Relaxed surfaces of K2Ba2Al3Li3As6 (P-4m2)

Miller indices refer to the conventional cell with roughly a = 4.2 Å, c = 21.0 Å. A slab's termination, or an adsorbate's site, needn't be the most stable one. Unless it was free, the lattice is the bulk crystal's, which may come from another functional.

A (302) slab (24 Al, 48 As, 16 Ba, 16 K and 24 Li atoms), relaxed in r2SCAN+rVV10 with the first 54 atoms held:
128
Lattice="4.1581 0 0 0 64.4853 0 0 0 28.8789" pbc="T T F"
Li 0 6.121 12.213
K 0 54.24 12.181
Ba 2.079 38.951 12.289
Ba 0 24.194 12.466
Al 2.079 57.015 12.542
K 2.079 8.904 12.575
Al 0 42.275 12.721
As 0 58.479 12.732
Al 2.079 27.535 12.901
As 2.079 43.732 12.911
As 2.079 12.484 13.04
As 0 28.987 13.09
Li 0 13.944 13.23
As 0 62.224 13.219
As 2.079 47.477 13.398
Li 2.079 63.681 13.409
K 0 32.567 13.555
Li 0 48.932 13.587
Ba 2.079 17.277 13.664
Ba 0 2.52 13.841
Al 2.079 35.341 13.916
K 2.079 51.716 13.949
Al 0 20.601 14.096
As 0 36.805 14.107
Al 2.079 5.861 14.275
As 2.079 22.058 14.285
As 2.079 55.295 14.415
As 0 7.313 14.464
As 0 40.55 14.594
Li 0 56.756 14.605
As 2.079 25.803 14.772
Li 2.079 42.007 14.783
K 0 10.893 14.93
Li 0 27.258 14.962
Ba 2.079 60.088 15.038
Ba 0 45.331 15.215
Al 2.079 13.667 15.291
K 2.079 30.042 15.324
As 0 15.131 15.481
Al 0 63.413 15.47
Al 2.079 48.673 15.65
As 2.079 0.384 15.66
As 2.079 33.622 15.789
As 0 50.124 15.839
As 0 18.877 15.968
Li 0 35.082 15.979
As 2.079 4.129 16.147
Li 2.079 20.333 16.158
Li 0 5.584 16.336
K 0 53.704 16.304
Ba 2.079 38.415 16.412
Ba 0 23.658 16.59
K 2.079 8.368 16.698
Al 2.079 56.479 16.665
Li 0 6.185 8.031
K 2.079 9.523 8.086
As 2.079 4.878 8.159
As 2.079 12.801 8.938
Li 0 14.116 8.882
Li 2.079 63.823 9.179
As 0 62.476 9.339
Li 0 49.068 9.383
As 2.079 21.854 9.49
As 2.079 47.731 9.509
K 2.079 52.488 9.503
Ba 0 3.131 9.864
Ba 2.079 17.845 9.863
Al 2.079 6.344 10.056
Al 0 20.862 10.111
As 0 7.857 10.156
As 2.079 55.821 10.398
Li 0 57.18 10.382
Li 2.079 42.277 10.598
As 0 40.913 10.694
K 0 11.264 10.803
Li 0 27.384 10.893
Al 2.079 14.061 10.981
As 2.079 26.107 10.977
K 2.079 30.742 10.966
Ba 2.079 60.696 10.983
As 0 15.624 11.158
Ba 0 45.929 11.189
Al 0 63.893 11.269
Al 2.079 49.205 11.411
As 2.079 0.897 11.455
As 0 50.729 11.509
As 2.079 34.142 11.741
Li 0 35.512 11.766
As 0 19.271 12.009
Li 2.079 20.851 12
As 2.079 4.689 12.143
Al 2.079 27.112 16.849
Al 0 41.581 16.859
As 0 57.947 16.922
As 2.079 43.205 17.141
As 2.079 11.905 17.245
Li 0 13.396 17.328
As 0 61.684 17.43
As 0 28.192 17.531
Li 2.079 63.156 17.515
As 2.079 46.971 17.617
Ba 2.079 16.82 17.736
Al 2.079 35.027 17.783
Li 0 48.452 17.774
Ba 0 2.006 17.858
Al 0 20.295 18.004
K 0 32.214 18.072
Al 2.079 5.445 18.228
K 2.079 51.241 18.212
As 2.079 21.484 18.517
As 0 35.966 18.593
As 0 39.937 18.577
As 2.079 54.708 18.645
Li 0 56.18 18.738
As 0 6.51 18.903
Li 2.079 41.194 18.939
Ba 0 44.738 18.975
Al 2.079 13.495 19.132
Ba 2.079 59.515 19.086
Al 0 63.244 19.319
K 0 10.598 19.531
As 0 14.642 19.687
Al 2.079 48.305 19.677
As 2.079 64.391 19.892
As 0 49.389 20.35
Al 2.079 56.267 20.554
K 0 53.399 20.964
As 0 57.43 21.096

A (301) slab (24 Al, 48 As, 16 Ba, 16 K and 24 Li atoms), relaxed in r2SCAN+rVV10 with the first 59 atoms held:
128
Lattice="4.1581 0 0 0 64.0819 0 0 0 29.3862" pbc="T T F"
Li 2.079 20.866 12.145
As 2.079 55.374 12.305
Ba 0 24.211 12.362
Li 0 56.843 12.401
Al 2.079 27.574 12.581
Ba 2.079 60.197 12.619
As 0 29.034 12.676
Al 0 63.542 12.836
As 2.079 0.926 12.932
K 0 32.637 12.91
Al 2.079 35.429 13.092
As 2.079 4.695 13.177
As 0 36.902 13.187
Li 0 6.159 13.272
As 0 40.671 13.432
K 2.079 8.96 13.454
Li 2.079 42.137 13.528
As 2.079 12.563 13.688
Ba 0 45.482 13.745
Li 0 14.032 13.784
Ba 2.079 17.386 14.002
Al 2.079 48.844 13.964
As 0 50.305 14.059
Al 0 20.731 14.219
As 2.079 22.197 14.315
K 0 53.907 14.293
Al 2.079 56.7 14.475
As 2.079 25.966 14.56
As 0 58.173 14.571
Li 0 27.43 14.655
K 2.079 30.231 14.837
As 0 61.941 14.816
Li 2.079 63.407 14.911
Ba 0 2.671 15.128
As 2.079 33.833 15.071
Li 0 35.303 15.167
Al 2.079 6.033 15.347
As 0 7.494 15.442
Ba 2.079 38.656 15.385
Al 0 42.002 15.602
K 0 11.096 15.676
As 2.079 43.468 15.698
Al 2.079 13.888 15.858
As 2.079 47.236 15.943
As 0 15.361 15.954
Li 0 48.701 16.038
As 0 19.13 16.199
K 2.079 51.502 16.22
Li 2.079 20.596 16.294
Ba 0 23.941 16.512
As 2.079 55.104 16.454
Li 0 56.574 16.55
Al 2.079 27.304 16.73
As 0 28.765 16.825
Ba 2.079 59.927 16.768
Al 0 63.272 16.986
As 2.079 0.656 17.081
K 0 32.367 17.059
Al 2.079 35.159 17.241
Li 2.079 20.611 7.918
As 0 19.336 8.148
Ba 0 24.451 8.749
K 2.079 9.29 8.911
Li 0 6.039 9.025
As 2.079 4.663 9.194
Li 2.079 41.911 9.265
Li 0 14.04 9.475
As 0 40.633 9.497
As 2.079 12.633 9.603
Ba 2.079 17.667 9.966
Al 0 20.802 10.009
As 2.079 22.373 10.022
Ba 0 45.747 10.088
As 2.079 26.273 10.412
K 2.079 30.759 10.452
Li 0 27.581 10.597
Li 2.079 63.309 10.792
Li 0 35.404 10.939
As 0 7.748 11.028
As 2.079 34.084 11.033
As 0 61.965 11.006
Ba 0 3.045 11.129
Al 2.079 6.204 11.081
Ba 2.079 38.946 11.298
Al 0 42.112 11.351
As 2.079 43.68 11.387
K 0 11.183 11.559
Al 2.079 14.037 11.593
As 0 15.557 11.681
As 2.079 47.552 11.815
K 2.079 52.04 11.77
Li 0 48.851 11.975
As 0 19.405 12.151
As 2.079 4.407 17.226
Li 0 5.821 17.361
As 0 36.65 17.387
K 2.079 8.672 17.622
As 0 40.397 17.616
Li 2.079 41.879 17.646
Li 0 13.71 17.913
Ba 0 45.322 17.896
As 2.079 12.239 17.973
Al 2.079 48.646 18.007
Ba 2.079 17.192 18.061
Al 0 20.578 18.159
Al 2.079 56.709 18.292
As 2.079 25.56 18.492
As 0 49.819 18.492
Li 0 26.988 18.709
K 0 53.795 18.815
As 2.079 21.515 18.911
As 0 57.838 18.904
Al 2.079 5.867 19.181
K 2.079 29.893 19.177
As 2.079 33.532 19.318
Li 0 35.009 19.318
Al 0 42.054 19.442
Ba 2.079 38.376 19.466
Al 2.079 13.989 19.658
As 0 7.039 19.8
As 2.079 43.224 19.943
K 0 10.614 20.207
As 0 15.173 20.178
Al 2.079 26.922 20.535
Al 2.079 35.217 21.121
As 0 28.035 21.194
As 0 36.406 21.586
K 0 32.371 21.687

A (301) slab (24 Al, 48 As, 16 Ba, 16 K and 24 Li atoms), relaxed in r2SCAN+rVV10 with the first 59 atoms held:
128
Lattice="4.1581 0 0 0 64.0819 0 0 0 29.3862" pbc="T T F"
Li 2.079 20.866 12.145
As 2.079 55.374 12.305
Ba 0 24.211 12.362
Li 0 56.843 12.401
Al 2.079 27.574 12.581
Ba 2.079 60.197 12.619
As 0 29.034 12.676
Al 0 63.542 12.836
As 2.079 0.926 12.932
K 0 32.637 12.91
Al 2.079 35.429 13.092
As 2.079 4.695 13.177
As 0 36.902 13.187
Li 0 6.159 13.272
As 0 40.671 13.432
K 2.079 8.96 13.454
Li 2.079 42.137 13.528
As 2.079 12.563 13.688
Ba 0 45.482 13.745
Li 0 14.032 13.784
Ba 2.079 17.386 14.002
Al 2.079 48.844 13.964
As 0 50.305 14.059
Al 0 20.731 14.219
As 2.079 22.197 14.315
K 0 53.907 14.293
Al 2.079 56.7 14.475
As 2.079 25.966 14.56
As 0 58.173 14.571
Li 0 27.43 14.655
K 2.079 30.231 14.837
As 0 61.941 14.816
Li 2.079 63.407 14.911
Ba 0 2.671 15.128
As 2.079 33.833 15.071
Li 0 35.303 15.167
Al 2.079 6.033 15.347
As 0 7.494 15.442
Ba 2.079 38.656 15.385
Al 0 42.002 15.602
K 0 11.096 15.676
As 2.079 43.468 15.698
Al 2.079 13.888 15.858
As 2.079 47.236 15.943
As 0 15.361 15.954
Li 0 48.701 16.038
As 0 19.13 16.199
K 2.079 51.502 16.22
Li 2.079 20.596 16.294
Ba 0 23.941 16.512
As 2.079 55.104 16.454
Li 0 56.574 16.55
Al 2.079 27.304 16.73
As 0 28.765 16.825
Ba 2.079 59.927 16.768
Al 0 63.272 16.986
As 2.079 0.656 17.081
K 0 32.367 17.059
Al 2.079 35.159 17.241
Li 2.079 20.611 7.919
As 0 19.336 8.147
Ba 0 24.449 8.748
K 2.079 9.306 8.917
Li 0 6.033 9.024
As 2.079 4.664 9.198
Li 2.079 41.909 9.265
Li 0 14.024 9.478
As 0 40.629 9.499
As 2.079 12.639 9.609
Ba 2.079 17.661 9.964
Al 0 20.801 10.009
As 2.079 22.374 10.024
Ba 0 45.75 10.087
As 2.079 26.274 10.413
K 2.079 30.759 10.452
Li 0 27.582 10.596
Li 2.079 63.313 10.788
Li 0 35.39 10.942
As 0 7.747 11.033
As 2.079 34.082 11.04
As 0 61.967 11.003
Ba 0 3.054 11.12
Al 2.079 6.21 11.079
Ba 2.079 38.942 11.298
Al 0 42.113 11.35
As 2.079 43.678 11.387
K 0 11.192 11.557
Al 2.079 14.042 11.592
As 0 15.561 11.687
As 2.079 47.552 11.814
K 2.079 52.045 11.772
Li 0 48.853 11.974
As 0 19.406 12.15
As 2.079 4.406 17.229
Li 0 5.824 17.365
As 0 36.643 17.394
K 2.079 8.678 17.631
As 0 40.395 17.624
Li 2.079 41.881 17.646
Li 0 13.712 17.913
Ba 0 45.349 17.896
As 2.079 12.238 17.972
Al 2.079 48.638 18.026
Ba 2.079 17.19 18.063
Al 0 20.58 18.158
Al 2.079 56.71 18.293
As 2.079 25.571 18.504
As 0 49.838 18.471
Li 0 26.997 18.711
K 0 53.779 18.808
As 2.079 21.52 18.909
As 0 57.847 18.896
K 2.079 29.899 19.149
Al 2.079 5.866 19.187
As 2.079 33.52 19.326
Li 0 34.997 19.321
Al 0 42.065 19.435
Ba 2.079 38.372 19.465
Al 2.079 13.986 19.662
As 0 7.036 19.806
As 2.079 43.228 19.95
K 0 10.66 20.21
As 0 15.169 20.182
Al 2.079 26.951 20.536
Al 2.079 35.21 21.115
As 0 28.075 21.188
As 0 36.401 21.592
K 0 32.28 21.665

A (311) slab (24 Al, 48 As, 16 Ba, 16 K and 24 Li atoms), relaxed in r2SCAN+rVV10 with the first 56 atoms held:
128
Lattice="13.1492 0 0 -3.9447 21.3561 0 0 0 28.2782" pbc="T T F"
As 8.547 16.404 11.837
As 1.972 13.469 12.018
K 8.547 12.137 12.1
Li 3.945 0.324 12.17
Al 10.519 0.324 12.17
K 1.972 9.866 12.241
As 8.547 8.534 12.323
As 1.972 5.6 12.504
Ba 8.547 3.71 12.62
Al 0 14.971 12.584
Li 6.575 14.98 12.584
As 1.972 1.831 12.736
As 4.602 20.254 12.917
Ba -1.972 18.374 13.033
Al 0 7.114 13.069
Li 6.575 7.105 13.07
As 4.602 16.485 13.15
As -1.972 13.55 13.331
K 4.602 12.218 13.413
Li 0 0.405 13.483
Al 6.575 0.405 13.483
As 4.602 8.615 13.635
K 11.177 9.947 13.553
As 11.177 5.681 13.816
Ba 4.602 3.791 13.933
Li 2.63 15.061 13.896
Al 9.204 15.052 13.897
As 11.177 1.911 14.049
As 0.657 20.335 14.23
Ba 7.232 18.455 14.346
Li 2.63 7.186 14.382
Al 9.204 7.195 14.381
As 0.657 16.566 14.462
As 7.232 13.631 14.643
K 0.657 12.299 14.725
Al 2.63 0.486 14.795
Li 9.204 0.486 14.795
As 0.657 8.696 14.948
K 7.232 10.028 14.865
As 7.232 5.762 15.129
Ba 0.657 3.872 15.245
Li -1.315 15.142 15.209
Al 5.26 15.133 15.209
As 7.232 1.992 15.361
As -3.287 20.416 15.542
Li -1.315 7.267 15.694
Al 5.26 7.276 15.694
Ba 3.287 18.536 15.658
As 9.862 16.647 15.775
K 9.862 12.38 16.038
As 3.287 13.712 15.956
Li 5.26 0.567 16.108
Al 11.834 0.567 16.108
K 3.287 10.109 16.178
As 9.862 8.777 16.26
As 3.287 5.843 16.441
K 7.703 11.829 7.789
As 7.808 15.93 7.959
K 10.808 7.926 8.414
As 7.678 8.429 8.455
Li 5.418 15.029 8.566
As 9.69 14.294 8.697
Li 5.344 7.308 8.82
As 1.165 1.211 8.904
K 3.189 11.836 9.138
Ba -2.842 17.774 9.08
As 3.495 16.445 9.344
Li 11.932 0.372 9.519
As -1.019 20.775 9.622
As 3.352 8.538 9.711
Ba 3.753 2.908 9.942
Li 1.401 15.247 9.958
Al 7.791 14.793 10.101
As 10.08 1.855 10.346
K -0.984 12.175 10.305
Li 1.38 7.219 10.393
Al 7.587 7.241 10.443
Ba 6.089 18.019 10.442
As 5.843 13.333 10.565
Li 7.975 0.634 10.811
K 5.942 9.989 10.855
As -0.517 16.553 10.854
As 5.881 5.575 11.045
Al 1.177 0.153 11.077
As -0.635 8.454 11.115
Li -2.568 15.059 11.119
Al 3.957 14.955 11.189
Ba -0.452 3.438 11.316
Al 3.967 7.136 11.582
Ba 2.075 18.286 11.627
As 8.462 20.077 11.611
As 6.007 1.841 11.731
Li 10.565 7.197 11.804
Al 1.236 15.043 16.277
Ba 9.962 3.87 16.469
Li 7.849 15.237 16.577
As 3.304 2.102 16.709
Al 1.249 7.158 16.688
Ba -0.741 18.675 16.847
Li 7.845 7.349 17.005
As 5.934 20.546 16.998
Al 7.786 0.415 17.133
As 5.777 16.739 17.053
Li 1.313 0.689 17.373
As -0.512 13.984 17.565
Al -2.638 15.164 17.628
Ba 5.983 3.888 17.744
K 5.917 12.267 17.667
As 5.784 8.765 17.759
K -0.547 10.052 17.873
As 12.451 2.18 17.993
Al 10.409 7.156 18.005
Li 3.946 15.2 17.992
As -0.477 6.211 18.091
Ba 8.287 18.506 18.246
As 2.079 20.632 18.324
Al 3.889 0.415 18.408
Li 3.851 7.233 18.541
Li 10.531 0.696 18.945
As 8.722 14.353 18.981
Al 6.403 15.166 19.015
Ba 1.945 4.13 19.12
As 8.693 5.996 19.197
Al 6.388 6.898 19.32
K 8.443 9.701 19.532
As -1.843 20.633 19.491
Al 13.011 0.247 19.595
As 4.702 5.559 20.201

A (100) slab (9 Al, 18 As, 6 Ba, 6 K and 9 Li atoms), relaxed in r2SCAN+rVV10 with the first 16 atoms held:
48
Lattice="4.1581 0 0 0 21.3156 0 0 0 26.1953" pbc="T T F"
Al 0 0 12.058
As 2.079 1.469 12.058
As 2.079 5.246 12.058
Li 0 6.713 12.058
K 2.079 9.52 12.058
As 2.079 13.13 12.058
Li 0 14.603 12.058
Ba 2.079 17.963 12.058
Li 2.079 0 14.137
Ba 0 3.352 14.137
Al 2.079 6.722 14.137
As 0 8.186 14.137
K 0 11.796 14.137
Al 2.079 14.594 14.137
As 0 16.07 14.137
As 0 19.847 14.137
As 2.079 0.411 7.12
K 2.079 9.576 7.513
Li 0 14.248 7.713
Li 0 6.377 7.874
As 2.079 12.934 7.927
As 2.079 5.083 8.099
Al 0 21.07 8.081
Ba 2.079 17.96 8.228
As 0 8.219 9.8
Al 2.079 14.405 9.838
As 0 15.99 9.769
Ba 0 3.446 9.875
Al 2.079 6.702 9.879
Li 2.079 21.287 9.946
K 0 11.637 9.999
As 0 19.726 10.113
As 2.079 5.281 16.244
As 2.079 12.991 16.25
Li 0 14.519 16.207
As 2.079 1.542 16.284
Li 0 6.782 16.272
Al 0 21.262 16.251
K 2.079 9.529 16.373
Ba 2.079 18.068 16.464
Ba 0 3.41 17.947
Al 2.079 14.703 17.988
Al 2.079 6.753 18.235
As 0 19.854 18.153
Li 2.079 21.11 18.339
As 0 7.924 18.72
As 0 15.701 18.716
K 0 11.979 18.762
